Relaxed crystal structures

Au2Sb3 (P63/mmc), relaxed in r2SCAN+D4:
{"group": "P6_3/mmc", "cell": {"a": 4.171, "c": 16.707}, "sites": [["Au", "4f", "1/3", "2/3", 0.159], ["Sb", "2b", 0, 0, 0.25], ["Sb", "4f", "1/3", "2/3", 0.9232]]}
